Relaxed point defects in ONdSeLi2SCu (P4/nmm)

Each is one defect in a periodic cell, named by the atoms that it adds and removes. Nearby atoms may have rearranged, and its site needn't be the most stable one. Unless it was free, the lattice is the bulk crystal's, which may come from another functional.

N in place of one O atom (Cu16Li32NNd16O15S16Se16, charge -1), relaxed in r2SCAN+rVV10:
112
Lattice="7.9615 7.9615 0 -7.9615 7.9615 0 0 0 14.5241" pbc="T T T"
O -2.986 2.987 -0.001
O 2.985 4.981 0.025
O -2.955 6.935 0
O 0.993 6.964 -0.001
O 4.977 6.964 -0.001
N -4.975 8.954 -0.001
O 2.986 8.956 0
O 0.993 10.948 -0.001
O -0.994 12.938 -0.001
O 2.985 12.931 0.025
O 0.965 14.895 0
Nd -2.984 4.981 1.199
Nd 0.989 4.968 1.198
Nd -6.921 8.956 1.178
Nd -3.031 8.957 1.177
Nd 0.978 8.958 1.186
Nd 4.993 8.957 1.185
Nd -2.981 12.93 1.199
Nd 0.991 12.941 1.2
Se -1.008 2.991 2.968
Se 2.984 3.005 2.984
Se -4.976 6.946 2.985
Se -0.983 6.957 2.968
Se 2.986 6.977 2.961
Se 6.955 6.958 2.968
Se 2.985 10.936 2.963
Se -0.982 10.953 2.968
Li -0.995 0.994 4.491
Li 0.991 2.988 4.514
Li -0.994 4.975 4.504
Li 2.987 4.984 4.508
Li -2.983 6.962 4.513
Li 0.997 6.964 4.516
Li 4.974 6.965 4.516
Li -4.975 8.956 4.494
Li -0.994 8.956 4.49
Li 2.986 8.956 4.501
Li -2.983 10.95 4.512
Li 0.997 10.948 4.516
Li 4.973 10.947 4.516
Li -0.994 12.937 4.504
Li 2.986 12.928 4.508
Li 0.992 14.924 4.513
S -2.986 4.975 5.919
S 0.997 4.975 5.918
S 4.976 4.976 5.918
S -6.965 8.956 5.911
S -2.986 8.956 5.91
S 0.995 8.956 5.914
S 4.977 8.956 5.914
S 0.997 12.936 5.919
Cu -0.992 0.995 7.241
Cu -0.994 4.976 7.247
Cu -4.975 8.956 7.247
Cu -0.998 8.956 7.241
Cu 2.986 8.956 7.247
Cu -0.994 12.937 7.247
Cu 0.998 2.981 7.276
Cu -4.975 4.978 7.253
Cu 2.987 4.972 7.253
Cu -6.964 6.968 7.275
Cu -2.989 6.969 7.275
Cu 0.995 6.966 7.275
Cu 4.974 6.966 7.275
Cu -2.989 10.943 7.275
Cu 0.995 10.946 7.275
Cu 4.974 10.945 7.275
S -0.997 2.984 8.603
S 2.985 2.984 8.612
S -4.977 6.966 8.611
S -0.996 6.966 8.604
S 2.985 6.965 8.608
S 6.965 6.966 8.603
S -0.996 10.946 8.604
S 2.985 10.947 8.608
Li 0.99 2.988 10.023
Li -4.976 4.975 10.017
Li -0.996 4.975 10.004
Li 2.985 4.976 10.017
Li -2.984 6.962 10.024
Li 0.993 6.968 10.021
Li 4.976 6.968 10.02
Li -4.976 8.956 10.015
Li -0.987 8.956 10
Li 2.985 8.956 10.007
Li 6.957 8.956 9.999
Li -2.983 10.949 10.024
Li 0.993 10.944 10.02
Li 4.976 10.944 10.021
Li -0.996 12.937 10.004
Li 0.991 14.924 10.024
Se 0.971 0.994 11.537
Se -2.964 8.955 11.537
Se -2.978 4.963 11.554
Se 0.986 4.987 11.554
Se 4.982 4.987 11.553
Se 1.005 8.956 11.559
Se 4.965 8.956 11.559
Se 0.987 12.924 11.553
Nd -0.99 2.989 13.324
Nd -4.975 7.01 13.342
Nd -1.001 6.963 13.322
Nd 2.987 6.95 13.336
Nd -4.975 10.898 13.345
Nd -1.001 10.95 13.324
Nd 2.984 10.963 13.337
Nd -0.989 14.923 13.321
O 0.964 3.014 14.522
O -0.997 4.976 14.522
O -0.988 8.955 14.497
O 6.961 8.956 14.496
O -2.955 10.977 14.523

N in place of one O atom (Cu16Li32NNd16O15S16Se16, charge +1), loosely relaxed in r2SCAN+rVV10:
112
Lattice="7.9615 7.9615 0 -7.9615 7.9615 0 0 0 14.5241" pbc="T T T"
O -0.973 0.982 0.004
O 1.084 2.896 0
O -2.985 2.993 0.025
O -1.103 5.085 0
O 4.976 6.966 0
O -3.504 7.481 0.003
N -4.608 8.592 0
O 2.999 8.944 0
O 1.008 10.934 0
O -0.995 12.939 0
O -0.996 8.943 0.061
O -2.94 10.973 0.078
Nd -3.077 4.967 1.218
Nd 1.002 4.963 1.161
Nd 4.983 5.015 1.227
Nd -6.892 8.839 1.177
Nd 1.036 8.949 1.212
Nd 4.998 8.952 1.21
Nd 0.998 12.927 1.181
Nd -2.858 9.135 1.474
Se -0.98 3.008 2.916
Se -1.013 6.983 2.929
Se 2.982 6.964 2.939
Se 3.011 10.962 2.937
Se -0.967 14.946 2.938
Se -4.974 6.945 2.981
Se -4.963 10.953 2.958
Se -0.934 11.003 3.014
Li -0.979 1.015 4.49
Li -2.963 2.997 4.514
Li 0.994 2.996 4.512
Li -4.967 4.978 4.532
Li -0.991 4.983 4.496
Li 2.99 4.989 4.515
Li -6.953 6.972 4.538
Li -2.985 6.961 4.54
Li 0.996 6.97 4.515
Li 4.985 6.978 4.514
Li -4.982 8.957 4.524
Li -0.964 8.968 4.539
Li 2.999 8.959 4.501
Li -0.969 12.983 4.542
Li -2.971 10.984 4.563
Li 1.04 10.968 4.555
S 0.994 1.011 5.916
S -2.971 4.975 5.92
S 0.998 4.984 5.902
S 4.978 4.999 5.918
S -2.981 8.963 5.904
S 1.015 8.957 5.913
S 4.984 8.965 5.897
S 1.012 12.951 5.939
Cu -1 0.999 7.241
Cu -0.978 4.96 7.248
Cu -0.988 8.932 7.245
Cu 3.006 8.938 7.249
Cu -4.971 8.954 7.247
Cu -0.989 12.931 7.248
Cu 0.978 3.002 7.276
Cu -4.949 4.97 7.253
Cu 2.982 4.98 7.254
Cu -6.976 6.993 7.273
Cu -2.995 6.974 7.277
Cu 1.001 6.964 7.277
Cu 4.953 6.988 7.275
Cu 0.992 10.95 7.276
Cu 4.977 10.941 7.277
Cu -3.013 10.955 7.278
S -1.003 2.983 8.622
S 2.97 2.988 8.608
S -4.984 6.963 8.62
S -0.996 6.953 8.604
S 2.977 6.958 8.627
S 6.943 6.964 8.606
S -1.01 10.931 8.586
S 2.985 10.927 8.611
Li 0.985 2.988 10.026
Li -1.002 4.973 10.014
Li 2.966 4.962 10.021
Li 0.982 6.945 10.023
Li -2.981 6.966 9.998
Li 4.964 6.957 10.023
Li -0.999 8.948 9.98
Li 2.983 8.945 10.01
Li -4.975 8.964 9.987
Li 6.954 8.953 9.996
Li -2.992 10.935 10.001
Li 0.972 10.902 9.983
Li 4.972 10.948 10.024
Li -1.04 12.913 9.97
Li 2.974 12.908 9.972
Li 0.956 14.915 9.976
Se -2.966 8.955 11.545
Se 0.938 12.877 11.509
Se -3.003 4.996 11.595
Se 0.972 4.962 11.607
Se -6.97 8.948 11.567
Se 0.98 8.933 11.587
Se 4.977 8.96 11.584
Se -3.005 12.91 11.588
Nd -5.154 6.839 13.049
Nd 2.991 6.945 13.313
Nd 6.929 6.959 13.296
Nd -0.984 7.056 13.303
Nd -4.856 10.872 13.348
Nd -0.984 10.944 13.342
Nd 2.995 10.907 13.311
Nd -0.982 2.979 13.363
O 0.971 14.883 14.447
O -4.963 4.977 14.462
O 3 4.955 14.52
O 0.987 6.966 14.499
